Relaxed crystal structures

Ru5B2 (P63/mmc), relaxed in r2SCAN:
{"group": "P6_3/mmc", "cell": {"a": 2.765, "c": 24.502}, "sites": [["Ru", "2b", 0, 0, 0.25], ["Ru", "4e", 0, 0, 0.1326], ["Ru", "4f", "1/3", "2/3", 0.045], ["B", "4f", "1/3", "2/3", 0.1897]]}

Ru5B2 (P63/mmc), relaxed in r2SCAN:
{"group": "P6_3/mmc", "cell": {"a": 2.785, "c": 24.125}, "sites": [["Ru", "2c", "1/3", "2/3", 0.25], ["Ru", "4f", "1/3", "2/3", 0.1314], ["Ru", "4f", "2/3", "1/3", 0.0434], ["B", "4f", "2/3", "1/3", 0.1895]]}

Ru5B2 (C2/c), relaxed in r2SCAN:
{"group": "C2/c", "cell": {"a": 12.562, "b": 4.774, "c": 5.41, "beta": 97.21}, "sites": [["Ru", "8f", 0.0942, 0.0945, 0.4147], ["Ru", "8f", 0.2177, 0.5934, 0.3002], ["Ru", "4e", 0, 0.5933, 0.25], ["B", "8f", 0.1126, 0.3187, 0.0781]]}

Ru5B2 (P-6m2), relaxed in r2SCAN:
{"group": "P-6m2", "cell": {"a": 2.786, "c": 120.429}, "sites": [["Ru", "1a", 0, 0, 0], ["Ru", "2g", 0, 0, 0.0239], ["Ru", "2g", 0, 0, 0.0478], ["Ru", "2g", 0, 0, 0.0717], ["Ru", "2g", 0, 0, 0.0956], ["Ru", "2g", 0, 0, 0.1194], ["Ru", "2g", 0, 0, 0.1433], ["Ru", "2g", 0, 0, 0.1672], ["Ru", "2g", 0, 0, 0.1911], ["Ru", "2g", 0, 0, 0.215], ["Ru", "2g", 0, 0, 0.2388], ["Ru", "2h", "1/3", "2/3", 0.2565], ["Ru", "2g", 0, 0, 0.2739], ["Ru", "2h", "1/3", "2/3", 0.2912], ["Ru", "2g", 0, 0, 0.3086], ["Ru", "2h", "1/3", "2/3", 0.3261], ["Ru", "2g", 0, 0, 0.3434], ["Ru", "2h", "1/3", "2/3", 0.3608], ["Ru", "2g", 0, 0, 0.3782], ["Ru", "2h", "1/3", "2/3", 0.3956], ["Ru", "2g", 0, 0, 0.413], ["Ru", "2h", "1/3", "2/3", 0.4304], ["Ru", "2g", 0, 0, 0.4478], ["Ru", "2h", "1/3", "2/3", 0.4652], ["Ru", "2g", 0, 0, 0.4826], ["Ru", "1d", "1/3", "2/3", 0.5], ["B", "2h", "1/3", "2/3", 0.0119], ["B", "2h", "1/3", "2/3", 0.0358], ["B", "2h", "1/3", "2/3", 0.0597], ["B", "2h", "1/3", "2/3", 0.0836], ["B", "2h", "1/3", "2/3", 0.1075], ["B", "2h", "1/3", "2/3", 0.1314], ["B", "2h", "1/3", "2/3", 0.1553], ["B", "2h", "1/3", "2/3", 0.1792], ["B", "2h", "1/3", "2/3", 0.2032], ["B", "2h", "1/3", "2/3", 0.2273]]}

Ru5B2 (Cm), relaxed in r2SCAN:
{"group": "Cm", "cell": {"a": 57.152, "b": 2.776, "c": 10.262, "beta": 95.72}, "sites": [["Ru", "2a", 0.998, 0, 0.005], ["Ru", "2a", 0.5127, 0, 0.2391], ["Ru", "2a", 0.0271, 0, 0.4704], ["Ru", "2a", 0.5395, 0, 0.7077], ["Ru", "2a", 0.0473, 0, 0.9425], ["Ru", "2a", 0.5606, 0, 0.1782], ["Ru", "2a", 0.0742, 0, 0.4161], ["Ru", "2a", 0.5866, 0, 0.6566], ["Ru", "2a", 0.0973, 0, 0.8946], ["Ru", "2a", 0.6095, 0, 0.1296], ["Ru", "2a", 0.1223, 0, 0.3662], ["Ru", "2a", 0.6344, 0, 0.6052], ["Ru", "2a", 0.1459, 0, 0.8447], ["Ru", "2a", 0.6585, 0, 0.082], ["Ru", "2a", 0.171, 0, 0.3175], ["Ru", "2a", 0.6824, 0, 0.5537], ["Ru", "2a", 0.1939, 0, 0.7945], ["Ru", "2a", 0.7071, 0, 0.0333], ["Ru", "2a", 0.2206, 0, 0.2707], ["Ru", "2a", 0.7307, 0, 0.5064], ["Ru", "2a", 0.2407, 0, 0.7456], ["Ru", "2a", 0.755, 0, -0.0217], ["Ru", "2a", 0.2697, 0, 0.2128], ["Ru", "2a", 0.79, 0, 0.4194], ["Ru", "2a", 0.3093, 0, 0.637], ["Ru", "2a", 0.8247, 0, 0.8552], ["Ru", "2a", 0.3403, 0, 0.0705], ["Ru", "2a", 0.8579, 0, 0.2848], ["Ru", "2a", 0.3748, 0, 0.5018], ["Ru", "2a", 0.8918, 0, 0.72], ["Ru", "2a", 0.4093, 0, 0.9376], ["Ru", "2a", 0.9264, 0, 0.1507], ["Ru", "2a", 0.4427, 0, 0.3674], ["Ru", "2a", 0.9579, 0, 0.5827], ["Ru", "2a", 0.475, 0, 0.8048], ["Ru", "2a", 0.7715, 0, 0.6325], ["Ru", "2a", 0.2851, 0, 0.8456], ["Ru", "2a", 0.8003, 0, 0.0691], ["Ru", "2a", 0.3178, 0, 0.2788], ["Ru", "2a", 0.8355, 0, 0.4951], ["Ru", "2a", 0.3528, 0, 0.7167], ["Ru", "2a", 0.8695, 0, 0.9337], ["Ru", "2a", 0.3863, 0, 0.1486], ["Ru", "2a", 0.9035, 0, 0.3624], ["Ru", "2a", 0.4197, 0, 0.5802], ["Ru", "2a", 0.9366, 0, 0.7978], ["Ru", "2a", 0.4557, 0, 0.0176], ["Ru", "2a", 0.9723, 0, 0.2281], ["Ru", "2a", 0.4877, 0, 0.4518], ["Ru", "2a", 0.0015, 0, 0.6697], ["B", "2a", 0.5146, 0, 0.8665], ["B", "2a", 0.0307, 0, 0.1243], ["B", "2a", 0.5452, 0, 0.3614], ["B", "2a", 0.0584, 0, 0.6005], ["B", "2a", 0.5688, 0, 0.8454], ["B", "2a", 0.0802, 0, 0.0734], ["B", "2a", 0.5935, 0, 0.3104], ["B", "2a", 0.1061, 0, 0.5497], ["B", "2a", 0.6179, 0, 0.7888], ["B", "2a", 0.13, 0, 0.0269], ["B", "2a", 0.6423, 0, 0.2622], ["B", "2a", 0.1543, 0, 0.4993], ["B", "2a", 0.6662, 0, 0.7381], ["B", "2a", 0.1788, 0, 0.9775], ["B", "2a", 0.6921, 0, 0.2154], ["B", "2a", 0.2032, 0, 0.4481], ["B", "2a", 0.7139, 0, 0.6863], ["B", "2a", 0.2273, 0, 0.929], ["B", "2a", 0.7416, 0, 0.1666], ["B", "2a", 0.2582, 0, 0.4319]]}

Rh5B2 (P-6m2), no spin, relaxed in r2SCAN:
{"group": "P-6m2", "cell": {"a": 2.803, "c": 121.778}, "sites": [["Rh", "1a", 0, 0, 0], ["Rh", "2g", 0, 0, 0.024], ["Rh", "2g", 0, 0, 0.048], ["Rh", "2g", 0, 0, 0.0719], ["Rh", "2g", 0, 0, 0.0959], ["Rh", "2g", 0, 0, 0.1199], ["Rh", "2g", 0, 0, 0.1439], ["Rh", "2g", 0, 0, 0.1679], ["Rh", "2g", 0, 0, 0.1918], ["Rh", "2g", 0, 0, 0.2154], ["Rh", "2g", 0, 0, 0.2387], ["Rh", "2h", "1/3", "2/3", 0.2573], ["Rh", "2g", 0, 0, 0.2746], ["Rh", "2h", "1/3", "2/3", 0.2919], ["Rh", "2g", 0, 0, 0.3092], ["Rh", "2h", "1/3", "2/3", 0.3265], ["Rh", "2g", 0, 0, 0.3439], ["Rh", "2h", "1/3", "2/3", 0.3613], ["Rh", "2g", 0, 0, 0.3786], ["Rh", "2h", "1/3", "2/3", 0.3959], ["Rh", "2g", 0, 0, 0.4133], ["Rh", "2h", "1/3", "2/3", 0.4306], ["Rh", "2g", 0, 0, 0.448], ["Rh", "2h", "1/3", "2/3", 0.4653], ["Rh", "2g", 0, 0, 0.4827], ["Rh", "1d", "1/3", "2/3", 0.5], ["B", "2h", "1/3", "2/3", 0.012], ["B", "2h", "1/3", "2/3", 0.036], ["B", "2h", "1/3", "2/3", 0.06], ["B", "2h", "1/3", "2/3", 0.0839], ["B", "2h", "1/3", "2/3", 0.1079], ["B", "2h", "1/3", "2/3", 0.1319], ["B", "2h", "1/3", "2/3", 0.1559], ["B", "2h", "1/3", "2/3", 0.1799], ["B", "2h", "1/3", "2/3", 0.2038], ["B", "2h", "1/3", "2/3", 0.2279]]}

Rh5B2 (C2/c), no spin, relaxed in r2SCAN:
{"group": "C2/c", "cell": {"a": 12.402, "b": 4.891, "c": 5.424, "beta": 97.07}, "sites": [["Rh", "8f", 0.0952, 0.1, 0.4182], ["Rh", "8f", 0.2171, 0.5626, 0.3113], ["Rh", "4e", 0, 0.5784, 0.25], ["B", "8f", 0.1115, 0.3008, 0.0743]]}

Ru5B2 (P-6m2), relaxed in r2SCAN:
{"group": "P-6m2", "cell": {"a": 2.785, "c": 72.274}, "sites": [["Ru", "1a", 0, 0, 0], ["Ru", "1d", "1/3", "2/3", 0.5], ["Ru", "2g", 0, 0, 0.0398], ["Ru", "2g", 0, 0, 0.0796], ["Ru", "2g", 0, 0, 0.1194], ["Ru", "2g", 0, 0, 0.1592], ["Ru", "2g", 0, 0, 0.1991], ["Ru", "2g", 0, 0, 0.2387], ["Ru", "2g", 0, 0, 0.2972], ["Ru", "2g", 0, 0, 0.3551], ["Ru", "2g", 0, 0, 0.413], ["Ru", "2g", 0, 0, 0.471], ["Ru", "2h", "1/3", "2/3", 0.2682], ["Ru", "2h", "1/3", "2/3", 0.3259], ["Ru", "2h", "1/3", "2/3", 0.3841], ["Ru", "2h", "1/3", "2/3", 0.442], ["B", "2h", "1/3", "2/3", 0.0199], ["B", "2h", "1/3", "2/3", 0.0597], ["B", "2h", "1/3", "2/3", 0.0995], ["B", "2h", "1/3", "2/3", 0.1394], ["B", "2h", "1/3", "2/3", 0.1794], ["B", "2h", "1/3", "2/3", 0.2196]]}
